Relaxed structures: Pnnm FeAs2(101) on Fm-3m Ba2MgWO6(100)

1 cell of FeAs2(101) on 1 of Ba2MgWO6(100), with [10-1] along [011]; the film is strained by −4.1% and −4.4% in the plane and +1.1% along its normal. The learned potential PET-MAD placed the film on the substrate, for up to three pairs of terminations. DFT then relaxed up to 6 Å on each side of the interface, with the rest of the substrate held and the rest of the film rigid, and the same atoms of each slab alone.

The interface (36 As, 10 Ba, 18 Fe, 5 Mg, 30 O and 5 W atoms), relaxed in r2SCAN+rVV10:
104
Lattice="5.7104 0 0 0 5.7104 0 0 0 56" pbc="T T F"
O 1.333 1.329 7.005
O 4.382 1.331 7.012
Mg 2.857 2.856 7.023
O 1.334 4.377 7.011
O 4.381 4.378 7.009
W 0.002 5.709 7.186
Ba 2.858 0.002 8.965
Ba 0.002 2.855 8.967
O 0.004 5.709 9.016
O 2.855 2.853 9.108
O 1.493 1.492 11.049
O 4.216 1.49 11.05
W 2.855 2.855 11.043
O 1.493 4.217 11.049
O 4.219 4.215 11.048
Mg 5.71 5.71 11.098
O 2.855 2.855 12.979
Ba 2.855 0 13.067
Ba 0 2.855 13.067
O 0 0 13.156
W 0 0 15.086
O 1.365 1.365 15.086
O 4.346 1.365 15.086
Mg 2.855 2.855 15.086
O 1.365 4.346 15.086
O 4.346 4.346 15.086
O 0 0 17.016
Ba 2.855 0 17.105
Ba 0 2.855 17.105
O 2.855 2.855 17.194
Mg 0 0 19.124
O 1.49 1.49 19.124
O 4.22 1.49 19.124
W 2.855 2.855 19.124
O 1.49 4.22 19.124
O 4.22 4.22 19.124
Ba 0.002 2.853 21.137
O 2.854 2.861 21.054
O 0.005 0.005 21.242
Ba 2.857 0.005 21.152
Mg 2.864 2.865 23.142
O 1.387 1.375 23.193
O 4.34 1.383 23.172
O 1.379 4.343 23.202
O 4.343 4.339 23.191
W 0.002 5.705 23.189
O 5.686 0.041 25.054
Ba 0.02 2.812 25.124
Ba 2.854 0.04 25.265
O 2.865 2.916 25.567
As 3.061 3.083 27.452
As 0.222 4.403 27.93
Fe 5.06 2.367 28.309
Fe 2.247 5.036 28.409
As 1.413 1.474 28.525
As 4.266 0.276 28.599
As 4.45 3.07 30.338
As 1.6 4.327 30.415
Fe 0.837 2.258 30.838
Fe 3.698 5.138 30.823
As 0.037 0.21 31.306
As 2.889 1.479 31.29
As 0.079 3.068 32.9
As 2.934 4.343 32.905
Fe 2.158 2.275 33.377
Fe 5.011 5.133 33.377
As 1.379 0.208 33.848
As 4.245 1.494 33.849
As 1.391 3.068 35.441
As 4.247 4.343 35.446
Fe 3.471 2.275 35.918
Fe 0.613 5.133 35.918
As 2.692 0.208 36.389
As 5.558 1.494 36.39
As 2.704 3.068 37.982
As 5.56 4.343 37.987
Fe 4.784 2.275 38.459
Fe 1.926 5.133 38.459
As 4.005 0.208 38.93
As 1.16 1.494 38.931
As 4.017 3.068 40.523
As 1.162 4.343 40.528
Fe 0.386 2.275 41
Fe 3.239 5.133 41
As 5.317 0.208 41.471
As 2.473 1.494 41.472
As 5.33 3.068 43.064
As 2.475 4.343 43.069
Fe 1.699 2.275 43.541
Fe 4.552 5.133 43.541
As 0.92 0.208 44.012
As 3.786 1.494 44.013
As 0.969 3.075 45.627
As 3.82 4.332 45.627
Fe 3.019 2.284 46.049
Fe 0.16 5.124 46.047
As 2.248 0.215 46.538
As 5.108 1.483 46.54
As 2.38 3.083 48.363
As 5.234 4.323 48.36
Fe 4.427 2.23 48.543
Fe 1.571 5.179 48.539
As 3.59 0.239 49.055
As 0.733 1.458 49.063

The strained slab of Pnnm FeAs2(101) alone (36 As and 18 Fe atoms), relaxed in r2SCAN+rVV10:
54
Lattice="5.7104 0 0 0 5.7104 0 0 0 34.56" pbc="T T F"
As 3.179 3.19 6.59
As 0.324 4.445 6.591
Fe 5.191 2.458 7.199
Fe 2.336 5.177 7.199
As 4.391 0.336 7.452
As 1.536 1.589 7.451
As 4.489 3.185 9.187
As 1.635 4.45 9.187
Fe 0.877 2.377 9.657
Fe 3.732 5.258 9.657
As 0.077 0.324 10.123
As 2.933 1.601 10.125
As 0.105 3.182 11.724
As 2.96 4.458 11.729
Fe 2.184 2.389 12.201
Fe 5.037 5.247 12.201
As 1.405 0.323 12.672
As 4.271 1.609 12.673
As 1.418 3.182 14.265
As 4.273 4.458 14.27
Fe 3.497 2.389 14.742
Fe 0.64 5.247 14.742
As 2.718 0.323 15.213
As 5.584 1.609 15.214
As 2.731 3.182 16.806
As 5.586 4.458 16.811
Fe 4.81 2.389 17.283
Fe 1.952 5.247 17.283
As 4.031 0.323 17.754
As 1.187 1.609 17.755
As 4.043 3.182 19.347
As 1.188 4.458 19.352
Fe 0.412 2.389 19.824
Fe 3.265 5.247 19.824
As 5.344 0.323 20.295
As 2.499 1.609 20.296
As 5.356 3.182 21.888
As 2.501 4.458 21.893
Fe 1.725 2.389 22.365
Fe 4.578 5.247 22.365
As 0.946 0.323 22.836
As 3.812 1.609 22.837
As 0.996 3.19 24.451
As 3.847 4.447 24.451
Fe 3.045 2.398 24.872
Fe 0.186 5.238 24.871
As 2.275 0.33 25.361
As 5.135 1.598 25.364
As 2.407 3.198 27.187
As 5.261 4.438 27.184
Fe 4.454 2.345 27.367
Fe 1.598 5.293 27.363
As 3.617 0.354 27.879
As 0.76 1.572 27.887

The interface (36 As, 10 Ba, 18 Fe, 5 Mg, 30 O and 5 W atoms), relaxed in r2SCAN+rVV10:
104
Lattice="5.7104 0 0 0 5.7104 0 0 0 56" pbc="T T F"
O 5.702 5.709 7.321
Ba 2.865 0.004 7.505
Ba 0.002 2.854 7.504
O 2.856 2.852 7.533
Mg 0 0 9.365
O 1.496 1.495 9.458
O 4.215 1.493 9.46
W 2.856 2.856 9.463
O 1.496 4.214 9.457
O 4.217 4.213 9.457
O 2.856 2.855 11.396
Ba 2.857 0.002 11.491
Ba 0 2.856 11.492
O 0.001 5.708 11.584
W 0 0 13.506
O 1.365 1.365 13.506
O 4.346 1.365 13.506
Mg 2.855 2.855 13.506
O 1.365 4.346 13.506
O 4.346 4.346 13.506
O 0 0 15.436
Ba 2.855 0 15.525
Ba 0 2.855 15.525
O 2.855 2.855 15.614
Mg 0 0 17.544
O 1.49 1.49 17.544
O 4.22 1.49 17.544
W 2.855 2.855 17.544
O 1.49 4.22 17.544
O 4.22 4.22 17.544
O 2.855 2.855 19.474
Ba 2.855 0 19.563
Ba 0 2.855 19.563
O 0 0 19.652
W 5.705 0.004 21.568
O 1.355 1.37 21.574
O 4.337 1.357 21.568
Mg 2.854 2.853 21.623
O 4.354 4.34 21.6
O 1.365 4.356 21.604
O 5.7 0.046 23.501
Ba 2.842 0.019 23.613
Ba 0.011 2.844 23.642
O 2.845 2.777 23.785
Mg 5.673 0.017 25.471
O 1.364 4.09 25.541
O 4.162 4.305 25.512
O 1.611 1.3 25.688
O 4.322 1.562 25.778
W 2.955 2.954 25.759
As 2.051 0.632 27.395
Fe 1.361 4.198 27.45
Fe 4.101 1.463 27.883
As 5.004 5.051 27.91
As 0.477 2.224 28.289
As 3.268 3.53 28.46
As 3.405 0.747 30.048
As 0.567 5.156 30.012
Fe 5.516 1.56 30.46
Fe 2.675 4.377 30.604
As 1.87 2.326 31.006
As 4.729 3.599 31.019
As 4.762 0.749 32.611
As 1.906 5.184 32.606
Fe 1.128 1.539 33.082
Fe 3.986 4.392 33.083
As 3.207 2.325 33.554
As 0.362 3.611 33.554
As 3.219 5.184 35.147
As 0.364 0.749 35.152
Fe 2.441 1.539 35.623
Fe 5.299 4.392 35.623
As 4.52 2.325 36.095
As 1.675 3.611 36.095
As 1.677 0.749 37.693
As 4.532 5.184 37.688
Fe 3.754 1.539 38.164
Fe 0.901 4.392 38.164
As 0.122 2.325 38.636
As 2.988 3.611 38.636
As 2.99 0.749 40.234
As 0.134 5.184 40.229
Fe 5.067 1.539 40.705
Fe 2.214 4.392 40.706
As 1.435 2.325 41.177
As 4.301 3.611 41.177
As 4.303 0.749 42.775
As 1.447 5.184 42.77
Fe 0.669 1.539 43.246
Fe 3.526 4.392 43.246
As 2.748 2.325 43.718
As 5.614 3.611 43.718
As 5.648 0.739 45.333
As 2.797 5.192 45.333
Fe 1.988 1.53 45.753
Fe 4.847 4.4 45.754
As 4.076 2.332 46.243
As 1.226 3.6 46.246
As 1.352 0.73 48.066
As 4.208 5.2 48.069
Fe 3.399 1.585 48.245
Fe 0.545 4.347 48.248
As 5.418 2.356 48.76
As 2.561 3.575 48.769

The interface (36 As, 10 Ba, 18 Fe, 5 Mg, 30 O and 5 W atoms), relaxed in r2SCAN+rVV10:
104
Lattice="5.7104 0 0 0 5.7104 0 0 0 57.6" pbc="T T F"
O 2.858 2.857 7.089
Ba 5.708 2.857 7.223
W 2.856 2.855 8.914
O 1.432 1.504 8.979
O 4.282 1.503 8.98
O 1.432 4.206 8.981
O 4.281 4.206 8.98
Mg 0.001 0 9.208
O 2.857 2.855 10.903
Ba 2.855 0 10.977
Ba 0 2.856 11.065
O 0 5.708 11.168
W 0 0 13.083
O 1.365 1.365 13.083
O 4.346 1.365 13.083
Mg 2.855 2.855 13.083
O 1.365 4.346 13.083
O 4.346 4.346 13.083
O 0 0 15.013
Ba 2.855 0 15.102
Ba 0 2.855 15.102
O 2.855 2.855 15.191
Mg 0 0 17.121
O 1.49 1.49 17.121
O 4.22 1.49 17.121
W 2.855 2.855 17.121
O 1.49 4.22 17.121
O 4.22 4.22 17.121
Ba 2.855 0 19.14
Ba 0 2.855 19.14
O 2.855 2.855 19.051
O 0 0 19.229
W 0 0 21.159
O 1.365 1.365 21.159
O 4.346 1.365 21.159
Mg 2.855 2.855 21.159
O 1.365 4.346 21.159
O 4.346 4.346 21.159
O 5.708 0 23.082
Ba 0.003 2.858 23.173
Ba 2.853 0 23.265
O 2.853 2.857 23.321
Mg 5.705 0.011 25.073
O 1.459 1.516 25.216
O 4.257 1.52 25.209
W 2.862 2.853 25.239
O 1.467 4.21 25.222
O 4.247 4.201 25.226
Ba 0.028 2.898 27.059
O 2.832 2.813 27.198
As 4.269 0.052 28.962
As 2.946 2.914 29.1
Fe 4.918 2.048 29.839
Fe 2.202 4.942 29.788
As 1.31 1.275 30.105
As 0.072 4.158 30.12
As 4.158 1.431 31.82
As 2.884 4.29 31.8
Fe 2.091 0.688 32.265
Fe 4.957 3.54 32.277
As 1.304 2.746 32.758
As 0.034 5.597 32.753
As 2.886 5.624 34.347
As 4.161 2.769 34.352
Fe 2.093 1.993 34.824
Fe 4.951 4.846 34.824
As 0.026 1.214 35.295
As 1.312 4.08 35.296
As 2.886 1.226 36.888
As 4.161 4.082 36.893
Fe 4.951 0.448 37.365
Fe 2.093 3.306 37.365
As 0.026 2.527 37.836
As 1.312 5.393 37.837
As 2.886 2.539 39.429
As 4.161 5.394 39.434
Fe 4.951 1.761 39.906
Fe 2.093 4.619 39.906
As 1.312 0.995 40.378
As 0.026 3.84 40.377
As 4.161 0.997 41.975
As 2.886 3.852 41.97
Fe 2.093 0.221 42.447
Fe 4.951 3.074 42.447
As 1.312 2.308 42.919
As 0.026 5.152 42.918
As 4.161 2.31 44.516
As 2.886 5.165 44.511
Fe 2.093 1.534 44.988
Fe 4.951 4.386 44.988
As 0.026 0.755 45.459
As 1.312 3.621 45.46
As 2.893 0.804 47.075
As 4.15 3.655 47.074
Fe 2.101 2.854 47.496
Fe 4.941 5.705 47.495
As 0.033 2.083 47.985
As 1.301 4.943 47.987
As 2.901 2.215 49.81
As 4.141 5.069 49.807
Fe 4.997 1.406 49.986
Fe 2.048 4.262 49.99
As 1.276 0.568 50.51
As 0.057 3.425 50.502
